Relaxed structures from a DFT study of interstitial H in amorphous In-Ga-Zn oxide (In:Ga:Zn = 1:1:2)

They can include metastable forms and reference structures, such as a clean host or a free molecule. Learned potentials proposed many of the starting structures, and made any amorphous part.

A periodic cell (Ga18HIn18O90Zn36, charge +1), relaxed in r2SCAN:
163
Lattice="12.801 0 0 0 12.801 0 0 0 12.801" pbc="T T T"
O 10.544 6.294 0.065
In 4.111 8.588 0.097
O 2.002 3.703 0.183
Zn 1.4 7.316 0.26
O 3.57 0.453 0.373
O 8.765 11.623 0.417
O 8.826 2.081 0.508
Zn 3.554 4.855 0.582
O 10.309 8.962 0.579
O 5.455 10.253 0.645
O 6.117 2.473 0.657
O 2.193 9.193 0.797
O 7.56 4.974 0.925
Zn 11.737 5.242 1.145
O 11.096 0.328 1.259
O 11.88 3.378 1.267
Zn 5.147 0.99 1.363
Zn 0.916 2.761 1.385
O 0.19 11.066 1.359
Ga 7.64 3.211 1.468
O 0.419 6.404 1.572
Zn 9.595 7.401 1.593
O 7.677 7.793 1.696
Zn 11.347 9.984 1.738
Ga 2.661 0.476 1.974
In 10.395 2.098 2.009
O 4.867 7.874 1.974
O 0.935 0.997 2.053
O 4.705 4.763 2.148
Zn 6.346 9.57 2.21
In 6.293 6.198 2.277
Zn 8.919 11.686 2.3
O 3.662 1.902 2.6
O 3.022 11.576 2.593
Ga 12.371 12.557 2.553
In 1.59 10.05 2.736
O 8.972 3.349 2.792
O 10.69 6.328 2.841
O 5.654 12.704 2.93
Ga 12.432 7.046 3.098
O 12.476 8.911 3.056
O 7.827 10.35 3.169
O 10.746 11.334 3.174
Ga 4.466 3.343 3.31
O 8.454 0.477 3.455
O 11.456 1.179 3.718
Ga 4.248 8.319 3.681
Ga 4.423 11.582 3.816
O 6.208 2.721 3.874
O 7.579 5.543 3.924
O 5.187 9.902 3.922
Ga 6.729 0.896 4.047
O 0.53 11.61 4.026
In 9.665 4.859 4.06
O 2.494 8.654 4.071
O 5.072 6.867 4.408
O 11.646 3.959 4.567
O 0.395 6.44 4.62
In 11.849 10.174 4.719
In 10.036 0.045 4.771
O 3.52 3.997 4.783
Ga 8.171 9.777 4.787
Ga 12.331 2.299 4.91
O 9.952 9.174 4.872
O 1.293 1.78 5.071
Zn 7.009 3.944 5.176
Zn 6.776 6.683 5.271
O 3.478 12.166 5.283
Zn 1.593 12.586 5.411
Zn 4.27 5.556 5.639
O 6.193 0.344 5.757
O 8.819 3.691 5.818
O 10.173 6.173 5.791
In 1.535 7.726 5.767
O 7.719 8.223 5.816
Ga 2.433 2.986 5.884
In 12.271 5.27 6.104
Ga 9.61 7.844 6.066
O 11.027 11.551 6.1
O 0.169 9.217 6.173
O 8.962 0.625 6.418
O 11.577 1.756 6.515
O 6.1 5.244 6.484
O 7.946 10.707 6.473
Zn 4.37 0.37 6.613
O 3.095 6.655 6.704
Zn 9.717 2.34 6.934
O 1.199 3.975 6.911
Ga 7.464 12.532 6.899
O 3.64 2.193 7.005
Zn 9.4 4.959 7.176
Zn 9.854 10.514 7.299
O 0.364 6.673 7.435
Zn 6.856 9.295 7.399
O 1.009 12.253 7.39
Zn 0.878 10.368 7.527
Zn 11.843 12.781 7.473
O 11.194 4.361 7.727
O 10.072 8.546 7.705
Zn 12.636 2.853 7.952
Zn 3.746 7.874 8.039
Zn 1.853 5.436 8.142
Zn 6.562 5.973 8.233
Zn 11.94 7.904 8.232
O 2.455 9.439 8.226
O 5.122 9.334 8.283
O 4.295 12.745 8.498
O 8.397 5.448 8.685
O 7.296 7.953 8.717
O 7.395 12.464 8.705
O 10.475 11.603 8.774
O 9.4 2.144 8.867
O 12.355 1.114 9.043
In 3.737 2.224 9.035
O 12.664 9.53 9.091
In 3.771 10.807 9.222
Zn 9.137 0.186 9.323
Zn 1.144 0.033 9.389
O 2.513 6.771 9.424
Zn 8.506 3.683 9.603
Zn 11.448 5.11 9.591
O 5.195 6.33 9.597
In 9.136 7.532 9.56
O 2.85 4.143 9.67
O 12.768 3.723 9.814
O 11.15 6.942 9.85
Zn 5.958 0.211 9.865
In 1.669 8.556 10.025
Ga 11.309 10.459 9.966
In 5.785 8.458 10.171
O 2.335 1.342 10.33
O 5.38 2.043 10.255
In 11.076 2.242 10.308
Ga 3.608 5.69 10.574
O 10.07 9.259 10.645
O 1.973 11.4 10.59
O 10.152 4.076 10.778
O 3.687 9.062 10.778
O 4.872 11.613 10.842
O 9.882 0.579 11.129
In 1.47 3.119 11.089
O 7.332 4.016 11.097
Zn 6.325 5.769 11.287
O 8.166 6.825 11.312
O 7.257 9.736 11.369
O 12.059 11.279 11.411
Zn 3.289 12.712 11.437
Ga 5.84 3.05 11.703
O 0.389 8.419 11.703
O 6.881 0.087 11.786
O 4.729 4.554 11.768
Zn 11.233 7.85 11.769
O 12.471 1.862 11.935
O 5.688 7.476 12.054
Ga 6.222 11.165 12.072
In 9 5.086 12.174
Zn 9.185 10.1 12.152
Zn 11.488 0.04 12.264
O 2.99 6.487 12.278
In 0.975 10.463 12.297
Ga 8.535 0.494 12.426
Zn 7.414 8.14 12.637
H 12.115 2.437 12.666

A periodic cell (Ga18HIn18O90Zn36, charge +1), relaxed in HSE06:
163
Lattice="12.801 0 0 0 12.801 0 0 0 12.801" pbc="T T T"
O 10.535 6.285 0.055
In 4.12 8.597 0.097
O 2.003 3.688 0.166
Zn 1.414 7.321 0.259
O 3.575 0.445 0.39
O 8.792 11.623 0.429
O 8.847 2.055 0.512
O 6.144 2.462 0.649
Zn 3.557 4.84 0.573
O 10.31 8.955 0.583
O 5.472 10.237 0.636
O 2.204 9.202 0.786
O 7.584 4.963 0.915
Zn 11.735 5.25 1.142
O 11.123 0.336 1.259
O 11.88 3.384 1.258
Zn 5.139 1.012 1.382
Zn 0.911 2.761 1.375
Ga 7.673 3.201 1.44
O 0.196 11.059 1.353
O 0.407 6.424 1.564
Zn 9.588 7.389 1.583
O 7.667 7.764 1.685
Zn 11.342 9.993 1.742
Ga 2.663 0.48 1.982
In 10.418 2.1 1.995
O 4.868 7.859 1.961
O 0.942 1.001 2.058
O 4.713 4.753 2.152
Zn 6.332 9.559 2.221
In 6.297 6.179 2.266
Zn 8.883 11.676 2.319
O 3.658 1.918 2.598
O 3.002 11.582 2.61
Ga 12.38 12.56 2.55
In 1.583 10.052 2.723
O 8.987 3.334 2.782
O 10.683 6.318 2.838
O 5.631 12.712 2.955
Ga 12.418 7.053 3.089
O 12.467 8.916 3.061
O 7.821 10.315 3.183
O 10.736 11.339 3.174
Ga 4.464 3.346 3.33
O 8.425 0.449 3.487
O 11.446 1.186 3.721
Ga 4.236 8.309 3.657
Ga 4.404 11.58 3.825
O 6.181 2.709 3.925
O 7.577 5.532 3.912
O 5.154 9.898 3.908
O 2.481 8.639 4.029
O 0.523 11.615 4.014
Ga 6.709 0.891 4.074
In 9.659 4.846 4.055
O 5.066 6.875 4.397
O 11.639 3.96 4.577
O 0.377 6.438 4.607
In 11.852 10.189 4.712
In 10.035 0.045 4.758
O 3.517 3.998 4.801
Ga 8.182 9.775 4.805
Ga 12.322 2.301 4.914
O 9.961 9.189 4.904
O 1.284 1.792 5.085
Zn 7.006 3.947 5.192
Zn 6.774 6.686 5.245
O 3.474 12.17 5.294
Zn 1.589 12.59 5.411
Zn 4.262 5.578 5.635
In 1.516 7.728 5.724
O 6.193 0.34 5.785
O 8.819 3.693 5.819
O 10.165 6.176 5.775
O 7.726 8.216 5.815
Ga 2.427 2.991 5.898
In 12.265 5.275 6.096
Ga 9.611 7.842 6.07
O 0.214 9.253 6.132
O 11.029 11.562 6.084
O 8.968 0.614 6.406
O 11.577 1.766 6.518
O 6.093 5.265 6.479
O 7.946 10.701 6.48
Zn 4.366 0.368 6.633
O 3.078 6.698 6.678
Zn 9.711 2.328 6.928
O 1.197 3.992 6.911
Ga 7.476 12.528 6.903
O 3.619 2.191 7.031
Zn 9.41 4.964 7.167
Zn 9.874 10.512 7.287
O 0.347 6.69 7.405
Zn 6.859 9.289 7.408
O 1 12.247 7.399
Zn 0.886 10.358 7.535
Zn 11.85 12.792 7.469
O 11.201 4.381 7.724
O 10.071 8.537 7.707
Zn 12.629 2.871 7.955
Zn 3.723 7.907 8.021
Zn 1.841 5.473 8.119
Zn 6.566 5.966 8.234
Zn 11.931 7.887 8.262
O 5.126 9.333 8.298
O 2.465 9.47 8.266
O 4.289 12.734 8.516
O 8.399 5.44 8.676
O 7.298 7.952 8.728
O 7.409 12.477 8.704
O 10.491 11.592 8.771
O 9.414 2.145 8.866
O 12.359 1.128 9.047
In 3.744 2.241 9.05
O 12.671 9.514 9.096
In 3.783 10.811 9.249
Zn 9.156 0.183 9.319
Zn 1.159 0.048 9.383
O 2.514 6.782 9.415
Zn 8.51 3.681 9.601
Zn 11.427 5.098 9.6
O 5.196 6.32 9.599
In 9.13 7.542 9.567
O 2.853 4.146 9.681
O 12.764 3.727 9.826
Zn 5.965 0.21 9.865
O 11.127 6.933 9.858
In 1.689 8.56 10.037
Ga 11.321 10.452 9.965
In 5.78 8.442 10.166
O 2.342 1.359 10.328
O 5.381 2.044 10.258
In 11.079 2.24 10.306
Ga 3.606 5.692 10.569
O 10.075 9.26 10.641
O 1.976 11.411 10.621
O 10.147 4.06 10.788
O 3.695 9.063 10.786
O 4.878 11.617 10.852
O 9.894 0.579 11.127
In 1.468 3.127 11.078
O 7.335 4.011 11.095
Zn 6.317 5.761 11.277
O 8.158 6.819 11.302
O 7.26 9.722 11.371
O 12.059 11.267 11.416
Zn 3.293 12.728 11.445
Ga 5.848 3.05 11.703
O 0.404 8.425 11.695
O 6.91 0.059 11.777
O 4.735 4.546 11.766
Zn 11.233 7.854 11.774
O 12.465 1.874 11.93
O 5.671 7.473 12.037
Ga 6.23 11.152 12.063
In 8.997 5.096 12.153
Zn 9.191 10.095 12.156
Zn 11.502 0.044 12.259
O 2.986 6.474 12.265
In 0.975 10.462 12.296
Ga 8.553 0.476 12.425
Zn 7.391 8.123 12.632
H 12.111 2.446 12.656

A periodic cell (Ga18HIn18O90Zn36, charge -1), relaxed in r2SCAN:
163
Lattice="12.801 0 0 0 12.801 0 0 0 12.801" pbc="T T T"
O 2.049 3.551 0.131
In 4.123 8.614 0.093
O 10.476 6.353 0.15
Zn 1.429 7.334 0.244
O 3.595 0.481 0.374
O 8.784 2.099 0.522
Zn 3.505 4.771 0.548
O 8.694 11.618 0.484
Zn 12.083 5.27 0.588
O 10.271 8.992 0.599
O 6.096 2.452 0.688
O 5.475 10.268 0.667
O 2.21 9.227 0.77
Zn 0.557 2.58 0.899
O 7.503 4.946 0.99
O 11.061 0.355 1.174
O 0.177 11.055 1.336
Zn 5.16 0.95 1.408
O 11.816 3.586 1.382
Ga 7.598 3.182 1.56
O 0.403 6.502 1.572
Zn 9.562 7.425 1.658
O 7.625 7.806 1.707
Zn 11.346 9.978 1.753
Ga 2.621 0.536 1.944
O 0.884 0.969 1.909
In 10.438 2.185 1.91
O 4.812 7.859 1.944
O 4.655 4.736 2.131
Zn 6.377 9.563 2.224
In 6.236 6.196 2.299
Zn 8.946 11.719 2.37
Ga 12.326 12.565 2.496
O 3 11.62 2.572
O 3.718 1.803 2.71
In 1.578 10.067 2.716
O 8.961 3.306 2.837
O 10.554 6.527 3.041
O 5.707 12.663 2.952
Ga 12.345 7.027 3.085
O 12.469 8.92 3.067
O 7.851 10.339 3.194
O 10.776 11.362 3.15
Ga 4.449 3.33 3.303
O 8.475 0.445 3.579
O 11.477 1.215 3.604
Ga 4.229 8.308 3.66
O 6.228 2.718 3.832
Ga 4.405 11.579 3.782
O 7.579 5.539 3.918
O 5.169 9.894 3.891
O 2.48 8.663 4.023
O 0.531 11.636 4.009
Ga 6.744 0.888 4.082
In 9.682 4.861 4.05
O 5.135 6.85 4.307
O 11.656 3.961 4.522
O 0.356 6.443 4.611
In 11.853 10.204 4.706
Ga 12.377 2.313 4.802
O 3.558 4.004 4.802
Ga 8.19 9.812 4.827
In 10.12 0.217 4.878
O 9.962 9.213 4.929
O 1.331 1.782 5.029
Zn 7.026 3.953 5.148
Zn 6.807 6.698 5.258
O 3.483 12.129 5.282
Zn 1.601 12.591 5.382
Zn 4.282 5.599 5.613
In 1.511 7.719 5.735
O 6.211 0.367 5.798
O 8.803 3.72 5.821
O 7.728 8.239 5.838
Ga 2.448 2.99 5.882
O 10.178 6.176 5.852
In 12.263 5.242 6.09
Ga 9.631 7.851 6.082
O 11.009 11.545 6.098
O 0.184 9.234 6.156
O 11.533 1.58 6.298
O 8.98 0.699 6.531
O 6.101 5.278 6.48
O 3.229 6.899 6.513
O 7.951 10.729 6.509
Zn 4.377 0.327 6.61
O 1.19 3.946 6.882
Ga 7.496 12.566 6.938
O 3.649 2.155 6.984
Zn 9.829 2.437 6.978
Zn 9.412 4.974 7.211
Zn 9.878 10.504 7.315
Zn 6.871 9.307 7.429
O 1.02 12.238 7.398
O 11.134 4.114 7.51
O 0.356 6.625 7.452
Zn 0.872 10.347 7.543
Zn 11.862 12.768 7.463
O 10.081 8.531 7.741
Zn 12.601 2.872 7.914
Zn 3.72 7.888 8.028
Zn 6.57 5.986 8.228
Zn 11.929 7.82 8.291
O 5.136 9.352 8.311
O 2.456 9.457 8.272
Zn 1.501 5.232 8.476
O 4.369 12.722 8.495
O 8.403 5.457 8.717
O 7.317 7.956 8.739
O 7.444 12.459 8.745
O 10.519 11.62 8.775
O 9.474 2.184 8.941
O 12.376 1.213 8.97
In 3.835 2.231 9.006
O 12.653 9.494 9.092
Zn 9.184 0.228 9.334
In 3.775 10.816 9.26
Zn 1.167 0.084 9.352
O 2.486 6.725 9.389
O 0.186 3.97 9.628
O 5.208 6.341 9.6
In 9.15 7.489 9.593
Zn 8.618 3.741 9.668
O 2.949 4.117 9.663
Zn 6.003 0.2 9.895
O 11.152 6.931 9.926
In 1.663 8.513 10.03
Ga 11.32 10.455 9.975
O 2.416 1.328 10.243
In 5.793 8.466 10.174
O 5.452 2.05 10.258
In 11.13 2.26 10.377
Zn 11.813 5.25 10.53
Ga 3.631 5.687 10.561
O 1.984 11.442 10.591
O 10.053 9.287 10.661
O 3.675 9.055 10.782
O 10.239 4.093 10.924
O 4.889 11.619 10.877
In 1.502 3.086 11.015
O 7.39 4.012 11.143
O 9.928 0.574 11.153
Zn 6.341 5.769 11.295
O 8.162 6.795 11.345
O 7.263 9.742 11.383
O 12.067 11.295 11.407
Zn 3.303 12.749 11.438
Ga 5.885 3.045 11.73
O 0.381 8.448 11.707
O 6.937 0.091 11.78
O 12.643 1.87 11.81
O 4.775 4.554 11.77
Zn 11.194 7.918 11.84
H 0.048 5.408 11.857
O 5.69 7.491 12.046
Ga 6.258 11.184 12.104
Zn 11.681 0.161 12.215
Zn 9.182 10.145 12.174
In 8.985 5.072 12.301
O 2.992 6.458 12.255
In 0.987 10.482 12.278
Ga 8.597 0.484 12.458
Zn 7.419 8.142 12.642

A periodic cell (Ga18HIn18O90Zn36, charge -1), relaxed in HSE06:
163
Lattice="12.801 0 0 0 12.801 0 0 0 12.801" pbc="T T T"
O 2.048 3.543 0.111
O 10.469 6.343 0.139
In 4.133 8.631 0.096
Zn 1.437 7.33 0.239
O 3.6 0.47 0.39
O 8.818 2.084 0.507
Zn 3.509 4.756 0.543
O 8.722 11.62 0.498
Zn 12.071 5.268 0.614
O 10.273 8.983 0.599
O 6.131 2.442 0.675
O 5.492 10.255 0.661
O 2.22 9.232 0.759
Zn 0.567 2.569 0.891
O 7.525 4.948 0.971
O 11.086 0.366 1.171
O 0.186 11.046 1.326
Zn 5.151 0.979 1.427
O 11.83 3.572 1.388
Ga 7.641 3.184 1.504
O 0.391 6.521 1.567
Zn 9.556 7.413 1.651
O 7.613 7.786 1.703
Zn 11.345 9.981 1.752
O 0.89 0.962 1.912
In 10.455 2.183 1.904
O 4.811 7.845 1.931
Ga 2.624 0.534 1.951
O 4.667 4.72 2.138
Zn 6.37 9.553 2.235
In 6.236 6.18 2.296
Zn 8.926 11.713 2.394
Ga 12.328 12.563 2.495
O 2.987 11.621 2.588
O 3.706 1.826 2.698
In 1.572 10.068 2.703
O 8.966 3.298 2.816
O 10.549 6.508 3.032
O 5.686 12.677 2.978
Ga 12.332 7.032 3.08
O 12.46 8.923 3.072
O 10.775 11.36 3.14
O 7.844 10.319 3.214
Ga 4.447 3.331 3.331
O 8.454 0.427 3.618
O 11.467 1.214 3.604
Ga 4.217 8.299 3.638
Ga 4.392 11.577 3.791
O 6.186 2.701 3.915
O 7.574 5.528 3.91
O 5.142 9.888 3.879
In 9.673 4.849 4.045
O 2.469 8.652 3.983
O 0.526 11.637 3.997
Ga 6.725 0.885 4.114
O 5.131 6.853 4.291
O 11.647 3.96 4.526
O 0.342 6.441 4.6
In 11.853 10.217 4.697
Ga 12.366 2.313 4.801
O 3.544 4.011 4.819
Ga 8.2 9.81 4.844
In 10.116 0.23 4.885
O 1.318 1.79 5.045
O 9.969 9.221 4.954
Zn 7.018 3.958 5.171
Zn 6.803 6.702 5.236
O 3.479 12.133 5.291
Zn 1.597 12.592 5.377
Zn 4.272 5.622 5.611
In 1.494 7.724 5.696
O 6.207 0.347 5.825
O 8.803 3.724 5.819
O 10.176 6.181 5.837
O 7.734 8.233 5.838
Ga 2.44 2.993 5.895
In 12.26 5.242 6.079
Ga 9.631 7.849 6.086
O 0.221 9.265 6.12
O 11.007 11.553 6.079
O 11.513 1.573 6.282
O 8.978 0.692 6.537
O 6.092 5.303 6.479
O 3.216 6.947 6.48
O 7.953 10.721 6.519
Zn 4.373 0.326 6.629
O 1.186 3.958 6.879
Ga 7.502 12.557 6.946
O 3.631 2.157 7.008
Zn 9.826 2.437 6.978
Zn 9.422 4.983 7.198
Zn 9.896 10.502 7.304
O 0.341 6.631 7.428
Zn 6.873 9.302 7.438
O 1.006 12.235 7.41
O 11.137 4.119 7.495
Zn 0.877 10.338 7.55
Zn 11.865 12.782 7.457
O 10.079 8.523 7.742
Zn 12.602 2.901 7.932
Zn 3.697 7.925 8.002
Zn 6.575 5.981 8.233
Zn 11.922 7.803 8.312
O 5.136 9.35 8.327
O 2.463 9.487 8.306
Zn 1.493 5.253 8.47
O 4.356 12.712 8.514
O 8.409 5.458 8.706
O 7.45 12.458 8.748
O 7.317 7.958 8.752
O 10.54 11.611 8.768
O 9.479 2.184 8.944
O 12.376 1.239 8.97
In 3.836 2.245 9.019
O 12.659 9.476 9.093
Zn 1.176 0.1 9.346
Zn 9.196 0.22 9.323
In 3.785 10.82 9.287
O 2.495 6.739 9.376
O 0.207 4.007 9.627
O 5.216 6.328 9.61
In 9.144 7.502 9.599
Zn 8.624 3.746 9.663
O 2.957 4.122 9.668
Zn 6.007 0.198 9.897
O 11.129 6.925 9.934
In 1.683 8.516 10.038
Ga 11.333 10.448 9.971
O 2.417 1.348 10.242
In 5.786 8.45 10.171
O 5.451 2.051 10.257
In 11.115 2.244 10.383
Zn 11.801 5.245 10.541
Ga 3.631 5.689 10.557
O 1.993 11.453 10.618
O 10.06 9.292 10.656
O 3.682 9.057 10.792
O 10.24 4.077 10.929
O 4.895 11.623 10.888
In 1.494 3.098 11.005
O 9.936 0.561 11.146
O 7.394 4.01 11.138
Zn 6.332 5.764 11.296
O 8.154 6.796 11.335
O 7.267 9.73 11.388
O 12.081 11.288 11.399
Zn 3.307 12.767 11.444
Ga 5.893 3.046 11.724
O 0.399 8.454 11.696
O 6.963 0.065 11.775
O 12.64 1.878 11.789
O 4.781 4.543 11.773
Zn 11.196 7.919 11.841
H 0.05 5.411 11.867
O 5.672 7.493 12.034
Ga 6.265 11.173 12.096
Zn 11.692 0.156 12.21
O 2.987 6.439 12.241
Zn 9.186 10.14 12.179
In 8.984 5.089 12.27
In 0.992 10.478 12.274
Ga 8.614 0.467 12.456
Zn 7.396 8.128 12.641

A periodic cell (Ga18HIn18O90Zn36, charge +1), relaxed in r2SCAN:
163
Lattice="12.801 0 0 0 12.801 0 0 0 12.801" pbc="T T T"
O 1.908 3.65 0.104
O 10.455 6.35 0.123
In 4.1 8.599 0.086
O 3.504 0.543 0.344
Zn 1.404 7.304 0.253
O 8.66 11.572 0.438
Zn 3.444 4.778 0.536
O 10.312 8.995 0.622
O 5.462 10.251 0.627
O 8.616 1.968 0.702
O 5.99 2.47 0.675
Zn 0.463 2.551 0.827
O 2.183 9.204 0.791
O 7.425 4.909 1.015
O 11.581 3.483 1.079
O 11.034 0.315 1.243
Zn 11.701 5.332 1.227
Zn 5.118 0.915 1.349
O 0.191 11.091 1.363
O 0.392 6.469 1.589
Zn 9.564 7.472 1.65
Ga 7.467 3.158 1.687
O 7.635 7.808 1.694
Zn 11.359 10.021 1.758
Ga 2.576 0.583 1.943
O 0.845 1.054 1.993
In 10.31 2.095 1.986
O 4.807 7.862 1.955
O 4.606 4.781 2.109
Zn 6.367 9.616 2.204
In 6.219 6.214 2.277
Zn 8.956 11.701 2.308
O 2.99 11.66 2.546
Ga 12.343 12.586 2.542
O 3.726 1.784 2.729
In 1.6 10.102 2.73
O 8.977 3.395 2.837
O 10.684 6.41 2.897
O 5.72 12.658 2.889
Ga 12.44 7.109 3.13
O 12.494 8.962 3.085
Ga 4.44 3.342 3.229
O 7.854 10.358 3.178
O 10.761 11.363 3.204
O 8.499 0.476 3.487
O 6.324 2.759 3.617
O 11.448 1.217 3.685
Ga 4.23 8.341 3.659
Ga 4.405 11.614 3.746
O 7.57 5.575 3.919
O 5.164 9.928 3.855
Ga 6.763 0.893 3.991
O 0.534 11.638 4.036
In 9.68 4.889 4.071
O 2.488 8.7 4.09
O 5.074 6.895 4.393
O 11.673 3.992 4.536
O 0.412 6.48 4.639
In 11.866 10.202 4.744
In 10.078 0.104 4.813
Ga 12.367 2.326 4.845
O 3.604 3.974 4.776
Ga 8.192 9.816 4.806
O 9.967 9.199 4.898
O 1.318 1.783 5.039
Zn 7.047 3.961 5.095
Zn 6.781 6.715 5.265
O 3.512 12.154 5.257
Zn 1.632 12.596 5.393
Zn 4.292 5.565 5.617
O 6.253 0.459 5.737
Ga 2.47 2.975 5.846
O 8.82 3.702 5.84
O 10.165 6.186 5.825
In 1.55 7.758 5.786
O 7.724 8.252 5.821
In 12.29 5.274 6.082
Ga 9.613 7.867 6.081
O 11.027 11.558 6.129
O 0.131 9.191 6.226
O 11.601 1.757 6.449
O 9.027 0.663 6.489
O 6.124 5.248 6.464
O 7.94 10.746 6.488
Zn 4.415 0.351 6.576
O 3.099 6.648 6.693
O 1.226 3.968 6.87
Ga 7.494 12.596 6.901
O 3.67 2.167 6.964
Zn 9.78 2.388 6.976
Zn 9.387 4.976 7.2
Zn 9.837 10.541 7.334
Zn 6.875 9.288 7.409
O 1.046 12.241 7.362
Zn 11.877 12.777 7.439
O 0.338 6.63 7.488
Zn 0.883 10.371 7.546
O 11.2 4.335 7.684
O 10.058 8.559 7.73
Zn 12.664 2.82 7.889
Zn 3.756 7.857 8.05
Zn 1.91 5.419 8.098
Zn 6.58 5.949 8.227
Zn 11.934 7.948 8.196
O 2.464 9.428 8.218
O 5.141 9.314 8.284
O 4.396 12.701 8.45
O 7.313 7.901 8.702
O 7.445 12.549 8.707
O 8.402 5.351 8.758
O 10.469 11.596 8.821
O 12.386 1.105 8.971
In 3.837 2.245 8.982
O 9.505 2.236 8.961
O 12.665 9.53 9.11
In 3.788 10.804 9.208
Zn 1.174 0.038 9.363
Zn 9.174 0.215 9.385
Zn 11.703 5.199 9.406
O 2.518 6.767 9.405
Zn 8.375 3.579 9.624
O 2.867 4.132 9.599
O 5.195 6.31 9.582
In 9.134 7.498 9.597
O 12.756 3.698 9.769
O 11.139 6.892 9.848
Zn 5.971 0.207 9.863
In 1.673 8.549 10.03
Ga 11.298 10.437 9.996
O 2.451 1.3 10.215
O 5.505 2.106 10.176
In 5.79 8.436 10.163
In 11.207 2.186 10.378
Ga 3.592 5.67 10.558
O 1.948 11.388 10.584
O 10.069 9.207 10.672
O 3.686 9.059 10.765
O 4.862 11.613 10.845
In 1.511 3.022 11
O 9.89 0.594 11.19
O 7.376 3.998 11.165
Zn 6.286 5.754 11.286
O 8.124 6.786 11.329
O 7.252 9.714 11.336
Zn 3.269 12.684 11.442
O 10.375 3.846 11.467
O 11.985 11.215 11.488
O 6.889 0.079 11.748
Ga 5.837 3.028 11.73
O 4.714 4.53 11.737
O 0.378 8.395 11.7
O 12.711 1.7 11.827
Zn 11.222 7.838 11.817
O 5.665 7.469 12.05
Ga 6.244 11.158 12.054
O 2.963 6.461 12.248
Zn 9.207 10.099 12.172
Zn 11.626 0.102 12.271
H 10.913 3.694 12.299
In 8.896 5.099 12.336
In 0.95 10.452 12.298
Ga 8.526 0.466 12.468
Zn 7.385 8.151 12.635
